Relaxed structures from a DFT study of AlH2(Me-amd) adsorbed on Al-terminated RuAl(100)

They can include metastable forms and reference structures, such as a clean host or a free molecule. Learned potentials proposed many of the starting structures, and made any amorphous part.

A slab (Al49C4H11N2Ru36), relaxed in rev-vdW-DF2 with the first 48 atoms held:
102
Lattice="10.7907 0 0 -4.1503 9.9606 0 0 0 27.5" pbc="T T F"
Al 0 0 6
Al 4.15 0.83 6
Al 8.3 1.66 6
Al 1.66 2.49 6
Al 5.81 3.32 6
Al -0.83 4.15 6
Al 3.32 4.98 6
Al 7.471 5.81 6
Al 0.83 6.64 6
Al 4.98 7.471 6
Al -1.66 8.3 6
Al 2.49 9.131 6
Ru 2.075 0.415 7.496
Ru 6.225 1.245 7.496
Ru -0.415 2.075 7.496
Ru 3.735 2.905 7.496
Ru 7.886 3.735 7.496
Ru 1.245 4.565 7.496
Ru 5.395 5.395 7.496
Ru -1.245 6.225 7.496
Ru 2.905 7.056 7.496
Ru 7.055 7.886 7.496
Ru 0.415 8.716 7.496
Ru 4.565 9.546 7.496
Al 0 0 8.993
Al 4.15 0.83 8.993
Al 8.3 1.66 8.993
Al 1.66 2.49 8.993
Al 5.81 3.32 8.993
Al -0.83 4.15 8.993
Al 3.32 4.98 8.993
Al 7.471 5.81 8.993
Al 0.83 6.64 8.993
Al 4.98 7.471 8.993
Al -1.66 8.3 8.993
Al 2.49 9.131 8.993
Ru 2.075 0.415 10.489
Ru 6.225 1.245 10.489
Ru -0.415 2.075 10.489
Ru 3.735 2.905 10.489
Ru 7.886 3.735 10.489
Ru 1.245 4.565 10.489
Ru 5.395 5.395 10.489
Ru -1.245 6.225 10.489
Ru 2.905 7.056 10.489
Ru 7.055 7.886 10.489
Ru 0.415 8.716 10.489
Ru 4.565 9.546 10.489
Al 0.031 0.006 12.001
Al 4.121 0.831 12.004
Al 8.305 1.661 11.962
Al 1.668 2.465 12.004
Al 5.8 3.313 11.962
Al -0.826 4.134 11.956
Al 3.321 4.966 11.963
Al 7.468 5.818 11.956
Al 0.829 6.649 11.955
Al 4.984 7.474 11.957
Al -1.668 8.33 11.981
Al 2.487 9.135 11.957
Ru 6.228 1.246 13.524
Ru -0.403 2.064 13.527
Ru 7.885 3.741 13.505
Ru 1.242 4.584 13.501
Ru 5.395 5.399 13.496
Ru -1.243 6.204 13.491
Ru 2.908 7.051 13.505
Ru 7.05 7.895 13.528
Ru 0.419 8.727 13.515
Ru 4.56 9.542 13.502
Ru 3.726 2.889 13.552
Ru 2.069 0.432 13.819
Al 8.309 1.666 14.77
Al 5.812 3.334 14.755
Al -0.831 4.131 14.774
Al 3.327 4.977 14.776
Al 7.463 5.816 14.772
Al 0.83 6.655 14.773
Al 4.977 7.465 14.782
Al -1.635 8.208 14.759
Al 2.498 9.122 14.771
Al 4.255 0.832 14.927
Al 1.625 2.642 14.91
Al 6.504 9.933 14.918
Al 1.923 0.55 16.397
H 0.239 0.121 16.674
H 1.624 2.222 16.715
N 3.956 0.808 17.025
H 4.462 2.82 17.254
N -1.508 9.048 17.518
H 5.809 1.713 17.632
C 4.717 1.857 17.718
H -1.32 6.93 17.672
C -0.307 9.572 17.683
H -2.963 7.597 17.836
C -1.908 7.769 18.084
H 1.754 9.382 18.251
H 0.791 7.883 18.409
C 0.772 8.975 18.526
H 4.442 1.909 18.786
H -1.798 7.773 19.181
H 0.591 9.192 19.593

A slab (Al49C4H11N2Ru36), relaxed in rev-vdW-DF2 with the first 48 atoms held:
102
Lattice="10.7907 0 0 -4.1503 9.9606 0 0 0 27.5" pbc="T T F"
Al 0 0 6
Al 4.15 0.83 6
Al 8.3 1.66 6
Al 1.66 2.49 6
Al 5.81 3.32 6
Al -0.83 4.15 6
Al 3.32 4.98 6
Al 7.471 5.81 6
Al 0.83 6.64 6
Al 4.98 7.471 6
Al -1.66 8.3 6
Al 2.49 9.131 6
Ru 2.075 0.415 7.496
Ru 6.225 1.245 7.496
Ru -0.415 2.075 7.496
Ru 3.735 2.905 7.496
Ru 7.886 3.735 7.496
Ru 1.245 4.565 7.496
Ru 5.395 5.395 7.496
Ru -1.245 6.225 7.496
Ru 2.905 7.056 7.496
Ru 7.055 7.886 7.496
Ru 0.415 8.716 7.496
Ru 4.565 9.546 7.496
Al 0 0 8.993
Al 4.15 0.83 8.993
Al 8.3 1.66 8.993
Al 1.66 2.49 8.993
Al 5.81 3.32 8.993
Al -0.83 4.15 8.993
Al 3.32 4.98 8.993
Al 7.471 5.81 8.993
Al 0.83 6.64 8.993
Al 4.98 7.471 8.993
Al -1.66 8.3 8.993
Al 2.49 9.131 8.993
Ru 2.075 0.415 10.489
Ru 6.225 1.245 10.489
Ru -0.415 2.075 10.489
Ru 3.735 2.905 10.489
Ru 7.886 3.735 10.489
Ru 1.245 4.565 10.489
Ru 5.395 5.395 10.489
Ru -1.245 6.225 10.489
Ru 2.905 7.056 10.489
Ru 7.055 7.886 10.489
Ru 0.415 8.716 10.489
Ru 4.565 9.546 10.489
Al 4.138 0.829 11.959
Al 8.305 1.642 11.955
Al 1.657 2.486 11.958
Al 5.806 3.333 11.958
Al -0.827 4.151 11.956
Al 3.331 4.987 11.962
Al 7.459 5.844 12
Al 0.823 6.639 11.956
Al 5.007 7.478 12.008
Al -1.691 8.297 11.986
Al 2.511 9.133 11.961
Al 6.645 9.927 12.009
Ru 2.056 0.416 13.528
Ru 6.21 1.247 13.506
Ru -0.41 2.067 13.512
Ru 3.734 2.907 13.494
Ru 7.887 3.717 13.478
Ru 1.251 4.571 13.504
Ru 5.402 5.416 13.539
Ru -1.255 6.225 13.52
Ru 2.888 7.054 13.512
Ru 0.437 8.723 13.489
Ru 4.589 9.539 13.546
Ru 7.039 7.886 13.866
Al 8.286 1.657 14.737
Al 4.13 0.836 14.781
Al 1.668 2.503 14.769
Al 5.803 3.329 14.768
Al -0.822 4.139 14.757
Al 3.331 4.974 14.779
Al 0.815 6.637 14.775
Al -1.553 8.338 14.78
Al 2.506 9.148 14.778
Al 7.515 5.629 14.885
Al 4.813 7.459 14.926
Al -0.022 0.119 15.005
Al 6.936 7.599 16.358
H 7.386 5.962 16.671
H 5.274 7.484 16.764
N 0.021 0.283 17.067
H 8.996 1.317 17.189
H -0.38 2.37 17.414
C 10.005 1.366 17.634
N -2.746 8.504 17.612
C -3.16 9.756 17.849
H -1.482 6.889 17.984
H -0.677 8.466 18.136
C -1.617 7.922 18.331
H 9.878 1.252 18.721
H 2.709 0.491 18.911
H 1.364 1.656 18.887
C 1.615 0.593 18.96
H -1.793 7.9 19.42
H 1.3 0.22 19.948

A slab (Al49C4H11N2Ru36), relaxed in rev-vdW-DF2 with the first 48 atoms held:
102
Lattice="10.7907 0 0 -4.1503 9.9606 0 0 0 27.5" pbc="T T F"
Al 0 0 6
Al 4.15 0.83 6
Al 8.3 1.66 6
Al 1.66 2.49 6
Al 5.81 3.32 6
Al -0.83 4.15 6
Al 3.32 4.98 6
Al 7.471 5.81 6
Al 0.83 6.64 6
Al 4.98 7.471 6
Al -1.66 8.3 6
Al 2.49 9.131 6
Ru 2.075 0.415 7.496
Ru 6.225 1.245 7.496
Ru -0.415 2.075 7.496
Ru 3.735 2.905 7.496
Ru 7.886 3.735 7.496
Ru 1.245 4.565 7.496
Ru 5.395 5.395 7.496
Ru -1.245 6.225 7.496
Ru 2.905 7.056 7.496
Ru 7.055 7.886 7.496
Ru 0.415 8.716 7.496
Ru 4.565 9.546 7.496
Al 0 0 8.993
Al 4.15 0.83 8.993
Al 8.3 1.66 8.993
Al 1.66 2.49 8.993
Al 5.81 3.32 8.993
Al -0.83 4.15 8.993
Al 3.32 4.98 8.993
Al 7.471 5.81 8.993
Al 0.83 6.64 8.993
Al 4.98 7.471 8.993
Al -1.66 8.3 8.993
Al 2.49 9.131 8.993
Ru 2.075 0.415 10.489
Ru 6.225 1.245 10.489
Ru -0.415 2.075 10.489
Ru 3.735 2.905 10.489
Ru 7.886 3.735 10.489
Ru 1.245 4.565 10.489
Ru 5.395 5.395 10.489
Ru -1.245 6.225 10.489
Ru 2.905 7.056 10.489
Ru 7.055 7.886 10.489
Ru 0.415 8.716 10.489
Ru 4.565 9.546 10.489
Al 0.006 0.005 11.96
Al 4.16 0.805 12.008
Al 8.291 1.653 11.959
Al 1.668 2.473 11.957
Al 5.81 3.305 11.964
Al -0.83 4.158 11.955
Al 3.319 4.992 11.96
Al 7.476 5.81 11.953
Al 0.824 6.672 11.987
Al 4.968 7.472 11.953
Al -1.625 8.309 12
Al 2.457 9.131 12.01
Ru 2.096 0.404 13.534
Ru 6.219 1.226 13.55
Ru -0.412 2.084 13.504
Ru 3.733 2.926 13.512
Ru 7.888 3.742 13.49
Ru 1.248 4.542 13.491
Ru 5.396 5.39 13.506
Ru -1.245 6.233 13.526
Ru 2.903 7.078 13.524
Ru 7.039 7.878 13.477
Ru 4.561 9.545 13.516
Ru 0.418 8.735 13.867
Al 8.302 1.678 14.742
Al 0.002 0.004 14.752
Al 1.659 2.468 14.779
Al 5.828 3.315 14.777
Al -0.837 4.155 14.778
Al 3.32 5.004 14.777
Al 7.466 5.804 14.775
Al 0.866 6.534 14.781
Al 4.988 7.462 14.763
Al 4.141 1 14.926
Al -1.84 8.255 14.885
Al 2.61 9.157 15.007
Al 0.128 8.838 16.359
H -1.51 8.389 16.67
H 4.164 0.541 16.764
N 2.772 9.11 17.069
H 7.963 0.961 17.193
H 4.861 9.504 17.418
N 1.03 7.729 17.613
C 3.857 9.913 17.637
C 2.282 8.14 17.85
H -0.588 6.469 17.987
H 0.987 5.661 18.14
C 0.445 6.602 18.334
H 7.893 0.079 18.725
H 2.974 6.42 18.913
H 4.142 7.763 18.889
C 3.079 7.514 18.961
H 0.424 6.779 19.422
H 2.707 7.83 19.949

A slab (Al49C4H11N2Ru36), relaxed in rev-vdW-DF2 with the first 48 atoms held:
102
Lattice="10.7907 0 0 -4.1503 9.9606 0 0 0 27.5" pbc="T T F"
Al 0 0 6
Al 4.15 0.83 6
Al 8.3 1.66 6
Al 1.66 2.49 6
Al 5.81 3.32 6
Al -0.83 4.15 6
Al 3.32 4.98 6
Al 7.471 5.81 6
Al 0.83 6.64 6
Al 4.98 7.471 6
Al -1.66 8.3 6
Al 2.49 9.131 6
Ru 2.075 0.415 7.496
Ru 6.225 1.245 7.496
Ru -0.415 2.075 7.496
Ru 3.735 2.905 7.496
Ru 7.886 3.735 7.496
Ru 1.245 4.565 7.496
Ru 5.395 5.395 7.496
Ru -1.245 6.225 7.496
Ru 2.905 7.056 7.496
Ru 7.055 7.886 7.496
Ru 0.415 8.716 7.496
Ru 4.565 9.546 7.496
Al 0 0 8.993
Al 4.15 0.83 8.993
Al 8.3 1.66 8.993
Al 1.66 2.49 8.993
Al 5.81 3.32 8.993
Al -0.83 4.15 8.993
Al 3.32 4.98 8.993
Al 7.471 5.81 8.993
Al 0.83 6.64 8.993
Al 4.98 7.471 8.993
Al -1.66 8.3 8.993
Al 2.49 9.131 8.993
Ru 2.075 0.415 10.489
Ru 6.225 1.245 10.489
Ru -0.415 2.075 10.489
Ru 3.735 2.905 10.489
Ru 7.886 3.735 10.489
Ru 1.245 4.565 10.489
Ru 5.395 5.395 10.489
Ru -1.245 6.225 10.489
Ru 2.905 7.056 10.489
Ru 7.055 7.886 10.489
Ru 0.415 8.716 10.489
Ru 4.565 9.546 10.489
Al 4.151 0.84 11.96
Al 8.297 1.679 11.96
Al 1.668 2.495 11.96
Al 5.807 3.346 12.004
Al -0.842 4.15 11.962
Al 3.351 4.984 12.001
Al 7.441 5.801 12.003
Al 0.831 6.64 11.961
Al 4.986 7.44 11.981
Al -1.661 8.295 11.958
Al 2.491 9.12 11.956
Al -4.148 9.955 11.956
Ru 2.076 0.415 13.492
Ru 6.228 1.227 13.502
Ru -0.408 2.067 13.511
Ru 3.744 2.917 13.529
Ru 7.871 3.749 13.548
Ru 1.239 4.563 13.502
Ru -1.247 6.229 13.52
Ru 2.904 7.043 13.525
Ru 7.063 7.879 13.519
Ru 0.414 8.72 13.507
Ru 4.564 9.566 13.489
Ru 5.394 5.377 13.818
Al 4.14 0.839 14.775
Al 8.304 1.674 14.775
Al 1.674 2.485 14.775
Al -0.825 4.141 14.751
Al 0.823 6.645 14.777
Al 4.968 7.565 14.758
Al -1.656 8.315 14.776
Al 2.491 9.119 14.769
Al -4.141 9.951 14.779
Al 5.836 3.167 14.909
Al 3.183 4.95 14.919
Al 7.565 5.851 14.926
Al 5.307 5.212 16.399
H 5.675 3.554 16.713
H 3.588 4.959 16.674
N 7.285 5.756 17.025
H 8.53 4.096 17.25
N 5.41 6.838 17.519
H -1.446 5.638 17.625
C 8.393 5.083 17.715
C 6.721 6.819 17.68
H 4.768 8.865 17.66
H 3.508 7.617 17.832
C 4.548 7.867 18.079
H -2.242 7.795 18.237
H 7.081 8.803 18.402
C 7.488 7.789 18.518
H 8.164 4.929 18.782
H 4.651 7.912 19.176
H 7.412 7.52 19.586

A slab (Al49C4H11N2Ru36), relaxed in rev-vdW-DF2 with the first 48 atoms held:
102
Lattice="10.7907 0 0 -4.1503 9.9606 0 0 0 27.5" pbc="T T F"
Al 0 0 6
Al 4.15 0.83 6
Al 8.3 1.66 6
Al 1.66 2.49 6
Al 5.81 3.32 6
Al -0.83 4.15 6
Al 3.32 4.98 6
Al 7.471 5.81 6
Al 0.83 6.64 6
Al 4.98 7.471 6
Al -1.66 8.3 6
Al 2.49 9.131 6
Ru 2.075 0.415 7.496
Ru 6.225 1.245 7.496
Ru -0.415 2.075 7.496
Ru 3.735 2.905 7.496
Ru 7.886 3.735 7.496
Ru 1.245 4.565 7.496
Ru 5.395 5.395 7.496
Ru -1.245 6.225 7.496
Ru 2.905 7.056 7.496
Ru 7.055 7.886 7.496
Ru 0.415 8.716 7.496
Ru 4.565 9.546 7.496
Al 0 0 8.993
Al 4.15 0.83 8.993
Al 8.3 1.66 8.993
Al 1.66 2.49 8.993
Al 5.81 3.32 8.993
Al -0.83 4.15 8.993
Al 3.32 4.98 8.993
Al 7.471 5.81 8.993
Al 0.83 6.64 8.993
Al 4.98 7.471 8.993
Al -1.66 8.3 8.993
Al 2.49 9.131 8.993
Ru 2.075 0.415 10.489
Ru 6.225 1.245 10.489
Ru -0.415 2.075 10.489
Ru 3.735 2.905 10.489
Ru 7.886 3.735 10.489
Ru 1.245 4.565 10.489
Ru 5.395 5.395 10.489
Ru -1.245 6.225 10.489
Ru 2.905 7.056 10.489
Ru 7.055 7.886 10.489
Ru 0.415 8.716 10.489
Ru 4.565 9.546 10.489
Al 10.758 0.001 12.01
Al 4.157 0.835 11.96
Al 8.31 1.635 12.008
Al 1.651 2.483 11.959
Al 5.818 3.303 11.957
Al -0.831 4.135 11.964
Al 3.32 4.988 11.955
Al 7.469 5.822 11.96
Al 0.835 6.641 11.953
Al 4.975 7.502 11.987
Al -1.673 8.302 11.953
Al 2.525 9.139 12
Ru 2.071 0.414 13.516
Ru 6.247 1.234 13.534
Ru -0.421 2.056 13.55
Ru 3.738 2.914 13.504
Ru 7.883 3.756 13.512
Ru 1.248 4.572 13.489
Ru 5.399 5.372 13.491
Ru -1.244 6.22 13.506
Ru 2.906 7.063 13.526
Ru 7.053 7.908 13.524
Ru 0.398 8.708 13.477
Ru 4.569 9.564 13.868
Al 1.661 2.508 14.742
Al 4.153 0.834 14.752
Al 5.809 3.298 14.779
Al -0.813 4.144 14.777
Al 3.314 4.985 14.778
Al 7.47 5.834 14.777
Al 0.825 6.634 14.775
Al 5.016 7.364 14.781
Al -1.653 8.293 14.763
Al 8.291 1.83 14.926
Al 2.311 9.085 14.885
Al 0.12 0.027 15.008
Al 4.278 9.669 16.359
H 2.64 9.22 16.671
H 8.313 1.372 16.764
N -3.867 9.945 17.069
H 1.319 1.799 17.188
H 2.37 0.384 17.419
C 1.366 0.791 17.636
N 5.181 8.565 17.617
C 6.433 8.979 17.855
H 3.564 7.304 17.994
H 5.14 6.499 18.154
C 4.597 7.441 18.342
H 1.25 0.922 18.723
H 7.122 7.268 18.934
H -2.501 8.61 18.901
C 7.227 8.362 18.973
H 4.573 7.623 19.43
H 6.853 8.688 19.957
